Relaxed surfaces of Ba2Pd7 (R-3m)

Miller indices refer to the conventional cell with roughly a = 5.6 Å, c = 40.6 Å. A slab's termination, or an adsorbate's site, needn't be the most stable one. Unless it was free, the lattice is the bulk crystal's, which may come from another functional.

A (0001) slab (8 Ba and 28 Pd atoms), relaxed in r2SCAN:
36
Lattice="5.5913 0 0 0 9.6844 0 0 0 29.1328" pbc="T T F"
Pd 0 9.661 8.092
Ba 2.796 1.61 8.495
Ba 0 6.448 8.582
Pd 0 1.646 10.203
Pd 1.4 4.046 10.217
Pd 4.192 4.046 10.217
Pd 2.796 6.441 10.241
Pd 1.418 8.852 10.224
Pd 4.174 8.852 10.224
Pd 0 0.008 12.397
Pd 0 3.21 12.395
Pd 2.796 4.83 12.413
Pd 2.796 8.092 12.398
Ba 2.796 1.618 12.503
Ba 0 6.451 12.524
Pd 0 1.614 14.566
Pd 1.398 4.028 14.57
Pd 4.194 4.028 14.57
Pd 2.796 6.456 14.566
Pd 1.398 8.885 14.563
Pd 4.194 8.885 14.563
Ba 2.796 1.61 16.63
Ba 0 6.461 16.609
Pd 0 0.018 16.738
Pd 0 3.221 16.736
Pd 2.796 4.82 16.734
Pd 2.796 8.082 16.72
Pd 0 1.582 18.93
Pd 1.418 4.061 18.909
Pd 4.174 4.061 18.909
Pd 2.796 6.472 18.891
Pd 1.4 8.867 18.916
Pd 4.192 8.867 18.916
Ba 2.796 1.618 20.638
Ba 0 6.464 20.551
Pd 0 3.252 21.041

A (0001) slab with H added as an adsorbate (16 Ba, 1 H and 56 Pd atoms), relaxed in r2SCAN with the first 42 atoms held:
73
Lattice="5.5913 9.6844 0 -5.5913 9.6844 0 0 0 29.1328" pbc="T T F"
Pd 0 9.661 6.842
Pd 0 19.345 6.842
Ba -2.796 11.295 7.245
Ba 2.796 11.295 7.245
Ba 0 6.448 7.332
Ba 0 16.133 7.332
Pd 0 1.646 8.953
Pd -1.4 4.046 8.967
Pd 1.4 4.046 8.967
Pd -2.796 6.441 8.991
Pd 2.796 6.441 8.991
Pd -4.174 8.852 8.974
Pd -1.418 8.852 8.974
Pd 1.418 8.852 8.974
Pd 4.174 8.852 8.974
Pd 0 11.33 8.953
Pd -1.4 13.73 8.967
Pd 1.4 13.73 8.967
Pd 0 0.008 11.147
Pd 0 3.21 11.145
Pd -2.796 8.092 11.148
Pd 2.796 8.092 11.148
Pd 0 9.692 11.147
Pd 0 12.894 11.145
Pd -2.796 14.515 11.163
Pd 2.796 14.515 11.163
Ba 0 6.451 11.274
Ba -2.796 11.302 11.253
Ba 2.796 11.302 11.253
Ba 0 16.136 11.274
Pd 0 1.614 13.316
Pd -1.398 4.028 13.32
Pd 1.398 4.028 13.32
Pd -2.796 6.456 13.316
Pd 2.796 6.456 13.316
Pd -4.194 8.885 13.313
Pd -1.398 8.885 13.313
Pd 1.398 8.885 13.313
Pd 4.194 8.885 13.313
Pd 0 11.298 13.316
Pd -1.398 13.712 13.32
Pd 1.398 13.712 13.32
Ba 0.005 6.465 15.357
Ba -2.796 11.301 15.389
Ba 2.796 11.281 15.38
Ba -0.005 16.15 15.357
Pd -0.001 3.216 15.485
Pd -2.796 8.089 15.469
Pd 2.796 8.078 15.472
Pd -5.565 9.716 15.498
Pd -0.026 9.716 15.498
Pd 0.001 12.9 15.485
Pd -2.796 14.489 15.494
Pd 2.796 14.497 15.485
Pd -2.796 6.472 17.635
Pd 0.005 1.59 17.69
Pd -1.416 4.061 17.66
Pd 1.414 4.063 17.666
Pd 2.795 6.453 17.669
Pd -4.186 8.871 17.673
Pd -1.405 8.871 17.673
Pd 1.379 8.884 17.689
Pd 4.212 8.885 17.689
Pd -0.005 11.275 17.69
Pd -1.414 13.747 17.666
Pd 1.415 13.746 17.66
H 2.795 8.073 18.547
Ba -0.025 6.461 19.307
Ba 0.025 16.145 19.306
Ba -2.796 11.315 19.392
Ba 2.795 11.332 19.391
Pd -0.001 3.259 19.804
Pd 0 12.944 19.804

A (0001) slab with H added as an adsorbate (16 Ba, 1 H and 56 Pd atoms), relaxed in r2SCAN with the first 42 atoms held:
73
Lattice="5.5913 9.6844 0 -5.5913 9.6844 0 0 0 29.1328" pbc="T T F"
Pd 0 9.661 6.842
Pd 0 19.345 6.842
Ba -2.796 11.295 7.245
Ba 2.796 11.295 7.245
Ba 0 6.448 7.332
Ba 0 16.133 7.332
Pd 0 1.646 8.953
Pd -1.4 4.046 8.967
Pd 1.4 4.046 8.967
Pd -2.796 6.441 8.991
Pd 2.796 6.441 8.991
Pd -4.174 8.852 8.974
Pd -1.418 8.852 8.974
Pd 1.418 8.852 8.974
Pd 4.174 8.852 8.974
Pd 0 11.33 8.953
Pd -1.4 13.73 8.967
Pd 1.4 13.73 8.967
Pd 0 0.008 11.147
Pd 0 3.21 11.145
Pd -2.796 8.092 11.148
Pd 2.796 8.092 11.148
Pd 0 9.692 11.147
Pd 0 12.894 11.145
Pd -2.796 14.515 11.163
Pd 2.796 14.515 11.163
Ba 0 6.451 11.274
Ba -2.796 11.302 11.253
Ba 2.796 11.302 11.253
Ba 0 16.136 11.274
Pd 0 1.614 13.316
Pd -1.398 4.028 13.32
Pd 1.398 4.028 13.32
Pd -2.796 6.456 13.316
Pd 2.796 6.456 13.316
Pd -4.194 8.885 13.313
Pd -1.398 8.885 13.313
Pd 1.398 8.885 13.313
Pd 4.194 8.885 13.313
Pd 0 11.298 13.316
Pd -1.398 13.712 13.32
Pd 1.398 13.712 13.32
Ba -0.001 6.451 15.377
Ba -2.79 11.292 15.41
Ba 2.799 11.303 15.402
Ba -0.01 16.154 15.361
Pd 0.012 3.207 15.464
Pd -2.789 8.076 15.48
Pd 2.785 8.087 15.477
Pd -5.59 9.685 15.476
Pd 0.002 9.697 15.495
Pd 0.004 12.902 15.496
Pd -2.769 14.517 15.475
Pd 2.737 14.548 15.477
Pd 0.003 1.588 17.647
Pd -1.397 4.05 17.604
Pd 1.411 4.056 17.622
Pd 2.793 6.469 17.647
Pd -2.784 6.465 17.66
Pd -4.19 8.869 17.671
Pd -1.397 8.865 17.681
Pd 1.399 8.865 17.682
Pd 4.192 8.871 17.669
Pd 0 11.258 17.691
Pd -1.418 13.743 17.665
Pd 1.428 13.736 17.672
Ba -0.003 16.142 19.314
Ba 0.011 6.367 19.365
Ba -2.898 11.386 19.491
Ba 2.878 11.36 19.456
Pd -0.015 3.253 19.803
Pd -0.004 12.916 19.789
H 0.358 3.017 21.368

A (0001) slab with O added as an adsorbate (16 Ba, 1 O and 56 Pd atoms), relaxed in r2SCAN with the first 42 atoms held:
73
Lattice="5.5913 9.6844 0 -5.5913 9.6844 0 0 0 29.1328" pbc="T T F"
Pd 0 9.661 6.842
Pd 0 19.345 6.842
Ba -2.796 11.295 7.245
Ba 2.796 11.295 7.245
Ba 0 6.448 7.332
Ba 0 16.133 7.332
Pd 0 1.646 8.953
Pd -1.4 4.046 8.967
Pd 1.4 4.046 8.967
Pd -2.796 6.441 8.991
Pd 2.796 6.441 8.991
Pd -4.174 8.852 8.974
Pd -1.418 8.852 8.974
Pd 1.418 8.852 8.974
Pd 4.174 8.852 8.974
Pd 0 11.33 8.953
Pd -1.4 13.73 8.967
Pd 1.4 13.73 8.967
Pd 0 0.008 11.147
Pd 0 3.21 11.145
Pd -2.796 8.092 11.148
Pd 2.796 8.092 11.148
Pd 0 9.692 11.147
Pd 0 12.894 11.145
Pd -2.796 14.515 11.163
Pd 2.796 14.515 11.163
Ba 0 6.451 11.274
Ba -2.796 11.302 11.253
Ba 2.796 11.302 11.253
Ba 0 16.136 11.274
Pd 0 1.614 13.316
Pd -1.398 4.028 13.32
Pd 1.398 4.028 13.32
Pd -2.796 6.456 13.316
Pd 2.796 6.456 13.316
Pd -4.194 8.885 13.313
Pd -1.398 8.885 13.313
Pd 1.398 8.885 13.313
Pd 4.194 8.885 13.313
Pd 0 11.298 13.316
Pd -1.398 13.712 13.32
Pd 1.398 13.712 13.32
Ba 0.001 6.46 15.374
Pd 2.798 8.101 15.446
Ba -2.798 11.281 15.389
Ba 2.796 11.308 15.386
Ba 0 16.141 15.373
Pd -0.014 3.227 15.486
Pd -2.794 4.838 15.498
Pd -2.796 8.052 15.471
Pd 0.007 9.7 15.496
Pd 5.58 9.695 15.496
Pd 0.012 12.906 15.486
Pd -2.796 14.486 15.485
Pd 2.796 6.401 17.577
Pd 1.359 8.903 17.644
Pd 4.232 8.902 17.649
Pd 0.006 1.594 17.679
Pd 1.412 4.039 17.656
Pd -1.417 4.074 17.678
Pd -2.795 6.474 17.675
Pd -4.184 8.863 17.656
Pd -1.408 8.862 17.657
Pd -0.007 11.277 17.681
Pd -1.411 13.723 17.656
Pd 1.417 13.758 17.676
O 2.789 7.985 19.068
Ba 0.251 6.556 19.368
Ba 2.796 11.143 19.407
Ba -2.796 11.297 19.387
Ba -0.245 16.239 19.363
Pd -0.007 3.26 19.791
Pd 0.008 12.944 19.791

A (0001) slab with O added as an adsorbate (16 Ba, 1 O and 56 Pd atoms), relaxed in r2SCAN with the first 42 atoms held:
73
Lattice="5.5913 9.6844 0 -5.5913 9.6844 0 0 0 29.1328" pbc="T T F"
Pd 0 9.661 6.842
Pd 0 19.345 6.842
Ba -2.796 11.295 7.245
Ba 2.796 11.295 7.245
Ba 0 6.448 7.332
Ba 0 16.133 7.332
Pd 0 1.646 8.953
Pd -1.4 4.046 8.967
Pd 1.4 4.046 8.967
Pd -2.796 6.441 8.991
Pd 2.796 6.441 8.991
Pd -4.174 8.852 8.974
Pd -1.418 8.852 8.974
Pd 1.418 8.852 8.974
Pd 4.174 8.852 8.974
Pd 0 11.33 8.953
Pd -1.4 13.73 8.967
Pd 1.4 13.73 8.967
Pd 0 0.008 11.147
Pd 0 3.21 11.145
Pd -2.796 8.092 11.148
Pd 2.796 8.092 11.148
Pd 0 9.692 11.147
Pd 0 12.894 11.145
Pd -2.796 14.515 11.163
Pd 2.796 14.515 11.163
Ba 0 6.451 11.274
Ba -2.796 11.302 11.253
Ba 2.796 11.302 11.253
Ba 0 16.136 11.274
Pd 0 1.614 13.316
Pd -1.398 4.028 13.32
Pd 1.398 4.028 13.32
Pd -2.796 6.456 13.316
Pd 2.796 6.456 13.316
Pd -4.194 8.885 13.313
Pd -1.398 8.885 13.313
Pd 1.398 8.885 13.313
Pd 4.194 8.885 13.313
Pd 0 11.298 13.316
Pd -1.398 13.712 13.32
Pd 1.398 13.712 13.32
Ba -0.031 6.461 15.439
Ba -2.796 11.303 15.382
Ba 2.796 11.291 15.367
Ba 0.031 16.145 15.439
Pd -0.017 3.231 15.48
Pd -2.796 4.841 15.495
Pd 2.796 4.91 15.497
Pd 2.796 7.997 15.463
Pd -2.795 8.059 15.477
Pd -5.574 9.696 15.474
Pd -0.017 9.696 15.474
Pd 0.017 12.916 15.48
Pd 1.417 4.028 17.63
Pd 1.394 8.894 17.609
Pd 4.198 8.894 17.609
Pd -1.417 13.712 17.631
Pd 0.005 1.578 17.656
Pd -1.412 4.074 17.671
Pd -2.795 6.472 17.678
Pd 2.796 6.457 17.678
Pd -4.196 8.853 17.669
Pd -1.394 8.853 17.67
Pd -0.004 11.262 17.656
Pd 1.412 13.758 17.671
Ba -2.795 11.265 19.377
Ba 2.796 11.285 19.357
Ba 0.376 6.497 19.6
Ba -0.374 16.181 19.6
O 2.797 6.806 19.722
Pd 0.015 3.228 19.773
Pd -0.015 12.912 19.773

A (0001) slab (4 Ba and 14 Pd atoms), relaxed in r2SCAN with the first 7 atoms held:
18
Lattice="5.5913 0 0 -2.7956 4.8422 0 0 0 28.3587" pbc="T T F"
Pd 0 0 12.408
Pd 0 3.228 12.389
Ba 2.796 1.614 12.526
Pd 0 1.614 14.566
Pd -1.398 4.035 14.566
Pd 1.398 4.035 14.566
Ba 2.796 1.614 16.607
Pd 0 0 8.118
Ba 2.796 1.614 8.416
Pd 0 1.636 10.236
Pd -1.379 4.024 10.236
Pd 1.379 4.024 10.236
Pd 0 0 16.744
Pd 0 3.228 16.741
Pd 0 1.615 18.936
Pd -1.397 4.035 18.936
Pd 1.397 4.035 18.936
Ba 2.796 1.614 20.47

A (10-11) slab (24 Ba and 84 Pd atoms), relaxed in r2SCAN:
108
Lattice="11.1825 0 0 -2.7956 13.4301 0 0 0 30.2212" pbc="T T F"
Pd -0.008 6.531 8.125
Ba 2.797 0.235 8.389
Ba 8.386 0.255 8.387
Ba 2.793 4.669 8.355
Ba 8.381 4.682 8.357
Pd 0.002 2.048 8.501
Pd 5.59 2.098 8.497
Pd -0.004 8.856 9.53
Pd 5.594 8.873 9.638
Pd -0.003 4.423 9.737
Pd -1.382 11.135 9.802
Pd 1.382 11.131 9.802
Pd 4.207 11.161 9.795
Pd 6.975 11.164 9.796
Pd 5.591 4.442 9.854
Pd 5.584 -0.001 10.215
Pd -2.788 13.426 10.236
Pd 1.41 6.705 10.392
Pd 4.233 6.698 10.364
Pd 6.95 6.698 10.377
Pd 9.77 6.706 10.402
Pd 2.831 8.959 10.469
Pd 8.352 8.959 10.457
Pd 1.44 2.337 10.782
Pd 4.148 2.314 10.781
Pd 7.034 2.312 10.781
Pd 9.744 2.333 10.783
Pd 2.835 4.631 11.451
Pd 8.351 4.628 11.455
Ba -0.002 12.846 12.005
Ba 5.593 12.846 12.007
Pd 2.796 11.277 12.187
Pd 8.387 11.266 12.191
Ba -0.007 9.062 12.515
Ba 5.598 9.081 12.572
Pd 2.812 7.11 12.68
Pd 8.373 7.112 12.697
Ba -0.002 4.969 12.913
Ba 5.595 4.973 12.98
Pd 2.796 2.608 13.215
Pd 8.387 2.608 13.219
Ba 0 1.136 13.382
Ba 5.592 1.132 13.383
Pd 2.784 9.388 14.124
Pd 8.398 9.394 14.163
Pd 8.398 5.047 14.493
Pd 2.785 5.05 14.464
Pd 1.397 11.647 14.593
Pd 4.192 11.639 14.6
Pd 6.991 11.647 14.601
Pd -1.399 11.656 14.593
Pd 2.798 0.585 15.111
Pd 8.385 0.579 15.111
Pd -1.398 7.297 15.111
Pd 1.389 7.297 15.089
Pd 4.193 7.297 15.111
Pd 6.998 7.297 15.132
Pd 1.395 2.947 15.621
Pd 6.99 2.947 15.628
Pd 9.786 2.938 15.628
Pd 4.195 2.955 15.621
Pd -0.011 9.547 15.728
Pd 5.602 9.544 15.757
Pd -0.011 5.2 16.058
Pd 5.602 5.206 16.098
Ba 0 0.028 16.839
Ba 5.591 0.031 16.839
Pd 0 11.986 17.002
Pd 5.591 11.986 17.006
Ba 2.792 9.621 17.241
Ba 8.389 9.625 17.308
Pd 0.014 7.482 17.524
Pd 5.575 7.484 17.542
Ba 2.789 5.513 17.649
Ba 8.394 5.532 17.706
Pd 0 3.328 18.03
Pd 5.591 3.317 18.034
Ba 2.793 1.748 18.214
Ba 8.389 1.749 18.216
Pd 0.036 9.966 18.766
Pd 5.551 9.963 18.771
Pd -1.357 12.261 19.438
Pd 1.353 12.282 19.44
Pd 4.239 12.28 19.441
Pd 6.947 12.257 19.439
Pd 0.035 5.635 19.765
Pd 5.555 5.635 19.753
Pd -1.383 7.888 19.82
Pd 1.437 7.896 19.844
Pd 6.977 7.889 19.83
Pd 4.154 7.896 19.857
Pd -0.007 1.168 19.985
Pd 5.598 1.165 20.006
Pd 1.412 3.43 20.425
Pd 4.179 3.433 20.426
Pd 7.005 3.463 20.419
Pd 9.769 3.459 20.42
Pd 2.796 10.152 20.367
Pd 8.39 10.171 20.484
Pd 2.793 5.721 20.584
Pd 8.391 5.738 20.691
Pd 2.797 12.496 21.724
Pd 8.385 12.546 21.72
Ba 2.796 0.908 21.834
Ba 8.385 0.929 21.833
Ba 0.006 9.912 21.864
Ba 5.594 9.925 21.866
Pd 8.395 8.063 22.097
